Relaxed structures from a DFT study of Mg on Al's site at the threading edge (a-type) dislocation in AlN (P63mc)

They can include metastable forms and reference structures, such as a clean host or a free molecule. Learned potentials proposed many of the starting structures, and made any amorphous part.

The defect in the dipole's cell (Al339MgN340, charge -1), relaxed in r2SCAN:
680
Lattice="26.4386 0 -0.0002 1.6211 26.9622 -0.0001 0 0 9.9566" pbc="T T T"
Al 20.938 19.046 0.001
Al 23.447 19.023 0.006
Al 20.383 21.889 0.011
Al 23.945 21.866 0.008
N 8.98 9.056 1.822
N 22.189 16.232 1.843
N 18.922 0.21 1.899
N 22.188 0.184 1.899
N 15.629 0.345 1.9
N 25.478 0.267 1.899
N 2.362 0.427 1.898
N 12.307 0.542 1.901
N 5.695 0.59 1.899
N 9 0.651 1.901
N 20.57 2.836 1.896
N 23.807 2.849 1.896
N 0.638 2.944 1.898
N 17.327 2.907 1.898
N 3.956 3.104 1.899
N 14.039 3.061 1.9
N 7.324 3.302 1.903
N 10.684 3.278 1.902
N 19.008 5.524 1.894
N 22.189 5.491 1.893
N 25.379 5.535 1.895
N 15.806 5.636 1.899
N 2.165 5.656 1.899
N 12.532 5.839 1.907
N 5.461 5.869 1.907
N 8.975 6.243 1.932
N 20.658 8.192 1.885
N 23.724 8.193 1.885
N 17.614 8.285 1.885
N 26.776 8.29 1.885
N 3.332 8.476 1.881
N 14.625 8.461 1.882
N 11.75 8.731 1.859
N 6.203 8.761 1.857
N 22.19 10.886 1.877
N 19.209 10.955 1.878
N 25.174 10.953 1.877
N 1.678 11.142 1.879
N 16.27 11.14 1.879
N 4.582 11.384 1.872
N 13.367 11.37 1.873
N 7.482 11.622 1.857
N 10.476 11.614 1.858
N 20.716 13.608 1.867
N 23.663 13.603 1.867
N 17.807 13.816 1.877
N 26.575 13.808 1.876
N 3.046 14.042 1.876
N 14.899 14.041 1.876
N 5.978 14.239 1.87
N 11.974 14.236 1.87
N 8.977 14.308 1.865
N 19.332 16.472 1.869
N 25.047 16.454 1.868
N 1.504 16.706 1.878
N 16.436 16.717 1.878
N 4.452 16.89 1.872
N 13.492 16.894 1.873
N 7.458 16.983 1.872
N 10.492 16.985 1.872
N 20.905 19.131 1.856
N 23.477 19.117 1.857
N 18.078 19.375 1.876
N 26.292 19.353 1.876
N 2.825 19.524 1.881
N 15.111 19.542 1.881
N 5.881 19.633 1.878
N 12.065 19.644 1.879
N 23.93 21.837 1.905
N 20.405 21.856 1.905
N 17.04 22.089 1.897
N 27.312 22.05 1.897
N 4.146 22.213 1.889
N 13.79 22.248 1.89
N 7.37 22.313 1.888
N 10.581 22.327 1.889
N 22.17 24.476 1.903
N 25.492 24.545 1.902
N 18.85 24.589 1.902
N 2.392 24.72 1.897
N 15.524 24.792 1.898
N 5.697 24.881 1.896
N 12.243 24.934 1.897
N 8.977 24.961 1.892
N 8.975 19.68 2.003
Al 22.18 20.663 2.373
Al 18.935 2.015 2.476
Al 22.189 1.988 2.476
Al 15.656 2.148 2.476
Al 25.459 2.065 2.477
Al 2.327 2.217 2.478
Al 12.331 2.347 2.477
Al 5.668 2.391 2.477
Al 9 2.463 2.476
Al 20.59 4.633 2.479
Al 23.793 4.645 2.479
Al 0.579 4.736 2.48
Al 17.382 4.704 2.479
Al 3.853 4.892 2.482
Al 14.133 4.855 2.482
Al 7.224 5.097 2.498
Al 10.794 5.067 2.505
Al 19.105 7.32 2.482
Al 22.191 7.285 2.482
Al 25.282 7.33 2.482
Al 1.908 7.448 2.484
Al 16.05 7.431 2.484
Al 4.901 7.635 2.486
Al 13.061 7.611 2.486
Al 7.716 7.939 2.494
Al 10.227 7.916 2.492
Al 20.68 9.982 2.481
Al 23.701 9.983 2.481
Al 17.683 10.081 2.481
Al 26.703 10.085 2.481
Al 3.214 10.276 2.479
Al 14.738 10.264 2.479
Al 6.113 10.537 2.474
Al 11.838 10.515 2.474
Al 8.977 10.759 2.472
Al 19.207 12.739 2.479
Al 22.189 12.663 2.478
Al 25.173 12.736 2.479
Al 1.664 12.941 2.477
Al 16.283 12.941 2.477
Al 4.575 13.175 2.475
Al 13.373 13.165 2.475
Al 7.495 13.379 2.474
Al 10.457 13.373 2.474
Al 20.701 15.372 2.475
Al 23.673 15.365 2.475
Al 17.81 15.611 2.476
Al 26.571 15.599 2.476
Al 3.04 15.84 2.474
Al 14.904 15.841 2.474
Al 5.985 16.024 2.47
Al 11.963 16.021 2.47
Al 8.975 16.091 2.465
Al 22.186 17.962 2.455
Al 24.956 18.237 2.469
Al 19.419 18.26 2.468
Al 1.399 18.501 2.477
Al 16.536 18.515 2.476
Al 4.393 18.679 2.469
Al 13.549 18.685 2.469
Al 7.45 18.776 2.478
Al 10.5 18.778 2.478
Al 18.629 21.113 2.451
Al 25.718 21.084 2.45
Al 2.573 21.295 2.466
Al 15.353 21.318 2.466
Al 5.796 21.414 2.46
Al 12.151 21.426 2.461
Al 8.977 21.455 2.478
Al 23.844 23.636 2.464
Al 20.49 23.656 2.464
Al 27.209 23.833 2.47
Al 17.136 23.877 2.469
Al 4.087 23.994 2.471
Al 13.844 24.034 2.471
Al 7.356 24.093 2.468
Al 10.599 24.108 2.468
Al 22.171 26.294 2.472
Al 18.873 26.398 2.472
Al 25.469 26.351 2.473
Al 2.357 26.51 2.474
Al 15.55 26.59 2.473
Al 5.681 26.67 2.474
Al 12.253 26.73 2.474
Al 8.978 26.754 2.472
N 7.686 7.844 4.345
N 10.259 7.826 4.346
N 8.976 10.725 4.33
N 20.69 15.341 4.35
N 23.682 15.335 4.349
N 22.186 17.903 4.312
N 19.418 18.224 4.348
N 24.959 18.199 4.347
N 18.935 2.036 4.387
N 22.19 2.008 4.386
N 25.46 2.091 4.386
N 2.328 2.249 4.388
N 15.654 2.173 4.389
N 5.671 2.423 4.392
N 12.326 2.375 4.393
N 8.999 2.491 4.393
N 20.592 4.645 4.382
N 17.387 4.717 4.384
N 23.792 4.659 4.382
N 0.574 4.754 4.384
N 3.847 4.915 4.388
N 14.138 4.873 4.389
N 7.234 5.128 4.396
N 10.774 5.103 4.395
N 19.11 7.317 4.374
N 22.191 7.285 4.375
N 25.277 7.329 4.374
N 1.892 7.439 4.372
N 16.065 7.419 4.373
N 4.867 7.609 4.365
N 13.092 7.584 4.366
N 20.678 9.971 4.369
N 23.703 9.973 4.369
N 17.679 10.063 4.369
N 26.708 10.069 4.369
N 14.734 10.24 4.368
N 3.218 10.254 4.367
N 6.116 10.505 4.355
N 11.835 10.483 4.357
N 22.188 12.646 4.361
N 19.195 12.716 4.363
N 25.184 12.714 4.363
N 1.676 12.917 4.366
N 16.271 12.915 4.367
N 4.585 13.149 4.362
N 13.362 13.138 4.363
N 10.451 13.347 4.351
N 7.501 13.353 4.351
N 17.801 15.585 4.363
N 26.58 15.574 4.362
N 3.044 15.817 4.366
N 14.9 15.817 4.366
N 5.985 16.002 4.357
N 11.963 15.998 4.357
N 8.975 16.069 4.351
N 1.388 18.484 4.369
N 16.548 18.496 4.37
N 4.379 18.669 4.366
N 13.563 18.673 4.366
N 7.427 18.76 4.383
N 10.523 18.761 4.384
N 22.174 20.719 4.421
N 18.644 21.119 4.394
N 25.698 21.092 4.395
N 2.555 21.308 4.385
N 15.371 21.327 4.385
N 5.78 21.432 4.371
N 12.167 21.441 4.371
N 8.978 21.494 4.394
N 20.49 23.684 4.39
N 23.843 23.662 4.39
N 17.138 23.903 4.387
N 27.205 23.861 4.387
N 4.083 24.025 4.384
N 7.354 24.127 4.379
N 10.602 24.139 4.379
N 13.848 24.06 4.384
N 22.17 26.315 4.39
N 18.87 26.424 4.389
N 25.469 26.377 4.388
N 2.357 26.544 4.387
N 15.548 26.62 4.389
N 5.682 26.705 4.387
N 8.979 26.786 4.387
N 12.251 26.76 4.388
Al 12.541 5.845 4.942
Al 5.447 5.878 4.941
Al 8.968 6.302 4.864
Al 8.978 8.999 4.943
Al 18.918 0.231 4.963
Al 22.19 0.206 4.963
Al 25.484 0.293 4.963
Al 15.621 0.369 4.963
Al 2.37 0.453 4.964
Al 5.699 0.611 4.962
Al 12.298 0.562 4.962
Al 8.997 0.667 4.96
Al 17.325 2.925 4.963
Al 20.57 2.853 4.964
Al 23.81 2.868 4.964
Al 0.64 2.967 4.963
Al 3.957 3.128 4.961
Al 14.036 3.082 4.961
Al 7.324 3.325 4.954
Al 10.681 3.303 4.954
Al 19.012 5.533 4.964
Al 22.19 5.501 4.964
Al 25.376 5.546 4.963
Al 15.814 5.644 4.959
Al 2.156 5.667 4.958
Al 20.659 8.19 4.968
Al 23.724 8.192 4.967
Al 17.615 8.278 4.967
Al 26.775 8.285 4.967
Al 14.63 8.446 4.967
Al 3.327 8.463 4.966
Al 6.207 8.726 4.957
Al 11.745 8.698 4.957
Al 19.201 10.942 4.969
Al 22.19 10.876 4.969
Al 25.182 10.941 4.969
Al 1.69 11.126 4.967
Al 16.258 11.122 4.967
Al 13.353 11.35 4.964
Al 4.596 11.364 4.964
Al 7.493 11.598 4.961
Al 10.463 11.59 4.961
Al 20.707 13.589 4.969
Al 23.671 13.585 4.969
Al 17.791 13.795 4.966
Al 26.591 13.788 4.966
Al 3.065 14.024 4.965
Al 14.88 14.021 4.965
Al 5.993 14.228 4.962
Al 11.957 14.223 4.962
Al 8.977 14.302 4.96
Al 22.188 16.203 4.964
Al 19.326 16.444 4.964
Al 25.053 16.426 4.965
Al 1.514 16.687 4.967
Al 16.426 16.696 4.967
Al 4.466 16.879 4.966
Al 13.479 16.882 4.966
Al 7.464 16.976 4.961
Al 10.486 16.977 4.961
Al 20.937 19.045 4.979
Al 23.448 19.022 4.984
Al 18.106 19.347 4.973
Al 26.264 19.326 4.974
Al 2.819 19.514 4.969
Al 15.117 19.53 4.969
Al 5.88 19.634 4.964
Al 12.066 19.642 4.964
Al 8.975 19.679 4.952
Al 20.383 21.888 4.99
Al 23.945 21.865 4.986
Al 17.037 22.105 4.968
Al 27.314 22.069 4.968
Al 4.152 22.226 4.964
Al 7.372 22.322 4.962
Al 10.58 22.333 4.962
Al 13.784 22.256 4.963
Al 22.169 24.497 4.965
Al 18.841 24.613 4.965
Al 25.499 24.57 4.965
Al 2.4 24.745 4.965
Al 15.514 24.811 4.964
Al 5.707 24.899 4.963
Al 12.234 24.947 4.962
Al 8.978 24.972 4.962
N 11.75 8.731 6.838
N 6.203 8.761 6.835
N 8.98 9.056 6.801
N 4.582 11.384 6.85
N 7.481 11.622 6.835
N 10.477 11.614 6.835
N 20.716 13.608 6.845
N 23.664 13.603 6.845
N 5.977 14.24 6.845
N 11.974 14.237 6.846
N 8.977 14.307 6.843
N 22.189 16.232 6.822
N 19.332 16.472 6.847
N 25.047 16.454 6.846
N 7.461 16.973 6.839
N 10.489 16.974 6.839
N 20.905 19.131 6.834
N 23.477 19.117 6.835
N 5.873 19.64 6.846
N 12.072 19.651 6.847
N 18.922 0.21 6.878
N 22.187 0.184 6.877
N 15.629 0.345 6.878
N 25.478 0.268 6.877
N 2.363 0.427 6.876
N 12.307 0.542 6.878
N 5.695 0.59 6.878
N 9 0.65 6.879
N 20.57 2.836 6.874
N 23.807 2.849 6.875
N 0.638 2.944 6.876
N 17.327 2.907 6.876
N 3.956 3.104 6.878
N 14.039 3.061 6.878
N 7.324 3.302 6.881
N 10.684 3.278 6.881
N 19.008 5.524 6.873
N 22.189 5.491 6.871
N 25.379 5.535 6.873
N 15.806 5.636 6.877
N 2.165 5.656 6.878
N 12.532 5.839 6.885
N 5.461 5.869 6.885
N 8.975 6.243 6.911
N 20.658 8.192 6.863
N 23.724 8.193 6.864
N 17.614 8.285 6.864
N 26.776 8.29 6.864
N 3.332 8.476 6.859
N 14.625 8.461 6.861
N 22.19 10.886 6.855
N 19.209 10.955 6.856
N 25.174 10.953 6.856
N 1.678 11.142 6.857
N 16.27 11.14 6.858
N 13.367 11.37 6.851
N 17.807 13.816 6.855
N 26.575 13.808 6.854
N 3.046 14.043 6.854
N 14.898 14.041 6.855
N 1.505 16.706 6.856
N 16.435 16.717 6.856
N 4.455 16.891 6.854
N 13.49 16.896 6.854
N 18.078 19.374 6.853
N 26.293 19.353 6.853
N 2.826 19.523 6.856
N 15.11 19.542 6.856
N 8.975 19.679 6.861
N 23.929 21.837 6.883
N 20.406 21.856 6.883
N 17.041 22.089 6.875
N 27.312 22.05 6.875
N 4.145 22.214 6.868
N 13.791 22.248 6.868
N 7.359 22.315 6.855
N 10.592 22.329 6.856
N 22.17 24.476 6.881
N 25.492 24.545 6.88
N 18.85 24.589 6.88
N 2.392 24.721 6.875
N 15.524 24.792 6.876
N 5.698 24.881 6.871
N 12.242 24.934 6.872
N 8.977 24.958 6.874
Al 8.977 10.759 7.45
Al 22.186 17.962 7.433
Al 24.956 18.237 7.447
Al 19.419 18.26 7.446
Al 22.18 20.663 7.351
Al 18.629 21.113 7.429
Al 25.718 21.084 7.428
Al 2.572 21.295 7.444
Al 15.354 21.317 7.444
Al 5.792 21.415 7.448
Al 12.154 21.427 7.449
Al 23.844 23.636 7.442
Al 20.49 23.656 7.442
Al 27.209 23.833 7.448
Al 17.136 23.877 7.448
Al 4.087 23.995 7.449
Al 13.844 24.035 7.449
Al 22.171 26.294 7.45
Al 18.935 2.015 7.454
Al 22.189 1.988 7.454
Al 15.656 2.148 7.454
Al 25.459 2.065 7.455
Al 2.327 2.217 7.456
Al 12.331 2.347 7.455
Al 5.668 2.391 7.455
Al 8.999 2.463 7.455
Al 20.59 4.633 7.457
Al 23.793 4.645 7.457
Al 0.578 4.736 7.458
Al 17.383 4.704 7.457
Al 3.853 4.892 7.46
Al 14.133 4.855 7.46
Al 7.224 5.097 7.476
Al 10.794 5.067 7.483
Al 19.105 7.32 7.461
Al 22.191 7.285 7.46
Al 25.282 7.33 7.461
Al 1.908 7.448 7.463
Al 16.05 7.431 7.462
Al 4.901 7.635 7.464
Al 13.061 7.611 7.464
Al 7.716 7.939 7.472
Al 10.227 7.916 7.47
Al 20.68 9.982 7.459
Al 23.701 9.983 7.459
Al 17.683 10.081 7.46
Al 26.703 10.085 7.46
Al 3.215 10.277 7.457
Al 14.738 10.265 7.457
Al 6.113 10.537 7.452
Al 11.838 10.515 7.452
Al 19.207 12.739 7.457
Al 22.189 12.663 7.456
Al 25.173 12.736 7.457
Al 1.664 12.941 7.456
Al 16.282 12.941 7.455
Al 4.575 13.176 7.453
Al 13.372 13.166 7.453
Al 7.494 13.379 7.453
Al 10.458 13.373 7.453
Al 20.701 15.372 7.453
Al 23.673 15.365 7.453
Al 17.809 15.611 7.454
Al 26.571 15.599 7.454
Al 3.04 15.84 7.455
Al 14.904 15.841 7.454
Al 5.987 16.022 7.456
Al 11.961 16.02 7.456
Al 8.975 16.089 7.452
Al 1.4 18.501 7.455
Al 16.535 18.515 7.455
Al 4.392 18.682 7.456
Al 13.55 18.687 7.456
Al 7.432 18.764 7.452
Al 10.517 18.766 7.453
Al 8.977 21.477 7.452
Al 7.353 24.092 7.454
Al 10.602 24.107 7.454
Al 18.873 26.398 7.45
Al 25.469 26.351 7.451
Al 2.357 26.51 7.452
Al 15.55 26.591 7.451
Al 5.68 26.67 7.452
Al 12.253 26.73 7.452
Al 8.978 26.753 7.453
N 1.892 7.439 9.35
N 4.867 7.608 9.343
N 13.092 7.584 9.345
N 7.686 7.843 9.323
N 10.259 7.824 9.324
N 20.678 9.971 9.347
N 23.703 9.973 9.347
N 17.679 10.063 9.347
N 26.707 10.069 9.347
N 14.735 10.239 9.346
N 3.217 10.253 9.345
N 6.115 10.503 9.333
N 11.835 10.481 9.335
N 8.976 10.723 9.308
N 22.188 12.646 9.34
N 19.196 12.716 9.341
N 25.184 12.714 9.341
N 1.675 12.916 9.345
N 16.271 12.915 9.345
N 4.583 13.144 9.34
N 13.365 13.133 9.341
N 7.501 13.349 9.329
N 10.451 13.343 9.329
N 20.691 15.341 9.328
N 23.682 15.335 9.328
N 17.802 15.585 9.341
N 26.578 15.574 9.341
N 3.04 15.816 9.344
N 14.903 15.816 9.345
N 5.976 15.982 9.34
N 11.971 15.979 9.34
N 8.975 16.066 9.337
N 22.186 17.903 9.291
N 19.42 18.224 9.326
N 24.956 18.199 9.325
N 1.379 18.484 9.347
N 16.556 18.496 9.348
N 4.354 18.671 9.349
N 7.331 18.701 9.301
N 10.618 18.702 9.301
N 13.588 18.675 9.349
N 8.978 21.619 9.31
N 18.935 2.036 9.365
N 22.19 2.009 9.365
N 25.459 2.091 9.364
N 15.655 2.174 9.367
N 2.326 2.251 9.366
N 5.671 2.424 9.37
N 12.328 2.378 9.371
N 9 2.492 9.371
N 20.592 4.645 9.361
N 17.387 4.717 9.362
N 23.792 4.659 9.36
N 0.573 4.755 9.362
N 3.847 4.915 9.367
N 14.138 4.874 9.367
N 7.234 5.127 9.374
N 10.774 5.103 9.373
N 19.11 7.317 9.352
N 22.191 7.286 9.353
N 25.277 7.329 9.352
N 16.065 7.419 9.351
N 22.174 20.719 9.4
N 18.646 21.12 9.372
N 25.696 21.093 9.373
N 2.551 21.31 9.363
N 15.375 21.329 9.363
N 5.779 21.433 9.357
N 12.168 21.443 9.357
N 20.49 23.684 9.369
N 23.842 23.663 9.369
N 17.139 23.904 9.366
N 27.204 23.862 9.365
N 4.079 24.027 9.362
N 7.339 24.148 9.362
N 13.852 24.062 9.362
N 10.618 24.16 9.361
N 22.17 26.316 9.369
N 18.871 26.425 9.368
N 25.468 26.378 9.367
N 2.356 26.545 9.365
N 15.549 26.621 9.367
N 5.677 26.712 9.366
N 8.979 26.79 9.365
N 12.256 26.766 9.366
Al 8.969 6.301 9.842
Al 18.919 0.232 9.942
Al 22.19 0.206 9.942
Al 25.483 0.294 9.942
Al 15.622 0.369 9.941
Al 2.367 0.456 9.942
Al 5.697 0.611 9.939
Al 12.301 0.565 9.94
Al 8.998 0.667 9.938
Al 17.325 2.925 9.942
Al 20.57 2.853 9.943
Al 23.81 2.869 9.942
Al 0.639 2.968 9.941
Al 3.957 3.129 9.939
Al 14.037 3.083 9.939
Al 7.324 3.325 9.932
Al 10.681 3.303 9.932
Al 19.012 5.533 9.942
Al 22.19 5.501 9.943
Al 25.376 5.546 9.941
Al 15.814 5.644 9.937
Al 2.156 5.667 9.936
Al 12.541 5.845 9.92
Al 5.447 5.877 9.919
Al 20.659 8.19 9.946
Al 23.724 8.192 9.946
Al 17.616 8.278 9.946
Al 26.775 8.285 9.945
Al 14.63 8.446 9.945
Al 3.327 8.462 9.944
Al 6.208 8.725 9.935
Al 11.745 8.697 9.935
Al 8.978 8.998 9.922
Al 19.201 10.942 9.947
Al 22.19 10.876 9.948
Al 25.182 10.941 9.947
Al 1.69 11.126 9.945
Al 16.258 11.122 9.945
Al 13.354 11.347 9.942
Al 4.595 11.362 9.942
Al 7.493 11.595 9.939
Al 10.463 11.588 9.939
Al 20.707 13.589 9.947
Al 23.671 13.585 9.947
Al 17.791 13.796 9.944
Al 26.591 13.788 9.944
Al 3.065 14.024 9.942
Al 14.88 14.021 9.942
Al 5.991 14.219 9.942
Al 11.959 14.215 9.942
Al 8.977 14.3 9.937
Al 22.188 16.203 9.942
Al 19.327 16.445 9.942
Al 25.052 16.426 9.944
Al 1.512 16.688 9.945
Al 16.427 16.697 9.945
Al 4.465 16.879 9.939
Al 13.48 16.882 9.939
Al 7.452 16.981 9.932
Al 10.497 16.982 9.932
Al 15.128 19.532 9.949
Al 5.878 19.619 9.935
Al 12.067 19.628 9.935
Mg 8.975 19.685 9.921
Al 17.039 22.106 9.946
Al 27.312 22.07 9.947
Al 4.152 22.226 9.941
Al 7.384 22.334 9.932
Al 10.568 22.344 9.933
Al 13.784 22.256 9.941
Al 22.169 24.497 9.943
Al 18.841 24.613 9.943
Al 25.498 24.57 9.943
Al 2.398 24.746 9.943
Al 15.516 24.812 9.942
Al 5.7 24.907 9.943
Al 8.978 24.972 9.935
Al 12.24 24.954 9.942
Al 18.11 19.348 9.952
Al 26.26 19.327 9.953
Al 2.808 19.516 9.95
